Relaxed point defects in PrPd2Ga2 (P4/nmm)

Each is one defect in a periodic cell, named by the atoms that it adds and removes. Nearby atoms may have rearranged, and its site needn't be the most stable one. Unless it was free, the lattice is the bulk crystal's, which may come from another functional.

One interstitial H atom (Ga8HPd8Pr4), relaxed in r2SCAN with the lattice free:
21
Lattice="-4.3876 -4.399 -0.008 -8.7753 0 -0.0159 21.9199 0.0002 -9.9818" pbc="T T T"
Ga 9.886 -3.382 -8.793
Ga 14.274 -3.361 -8.785
Pr 7.669 -1.172 -7.544
Pr 12.078 -1.172 -7.544
Pd 5.546 -3.356 -6.33
Pd 9.933 -3.387 -6.322
Ga 9.832 -1.172 -5.172
Ga -1.04 -3.383 -5.071
Ga 3.348 -3.36 -5.063
Ga 5.423 -1.172 -5.057
Pd -1.146 -1.172 -3.836
Pd 3.28 -1.172 -3.728
H 1.554 -1.172 -3.404
Pr 1.116 -3.396 -2.56
Pr -3.272 -3.347 -2.568
Ga -1.073 -1.172 -1.355
Ga -5.423 -1.172 -1.248
Pd -9.838 -3.351 -0.075
Pd -5.45 -3.392 -0.067
Pd -7.666 -1.172 -0.069
Pd -3.227 -1.172 -0.022
